Relaxed crystal structures

Sc4CO (Imma), relaxed in r2SCAN:
{"group": "Imma", "cell": {"a": 6.513, "b": 6.589, "c": 9.14}, "sites": [["Sc", "8h", 0, 0.0117, 0.2447], ["Sc", "8i", 0.2376, 0.25, 0.0038], ["C", "4a", 0, 0, 0], ["O", "4c", 0.25, 0.25, 0.25]]}

Sc4ZrO (R-3m), relaxed in r2SCAN:
{"group": "R-3m", "cell": {"a": 3.226, "c": 39.545}, "sites": [["Zr", "3a", 0, 0, 0], ["Sc", "6c", 0, 0, 0.2676], ["Sc", "6c", 0, 0, 0.1344], ["O", "3b", 0, 0, 0.5]]}

Ba4GaO (Cmcm), relaxed in r2SCAN:
{"group": "Cmcm", "cell": {"a": 5.472, "b": 20.363, "c": 7.96}, "sites": [["Ga", "4c", 0, 0.1705, 0.25], ["Ba", "4c", 0, 0.7697, 0.25], ["Ba", "4c", 0, 1.0093, 0.25], ["Ba", "8f", 0, 0.4047, -0.0052], ["O", "4c", 0, 0.5042, 0.25]]}
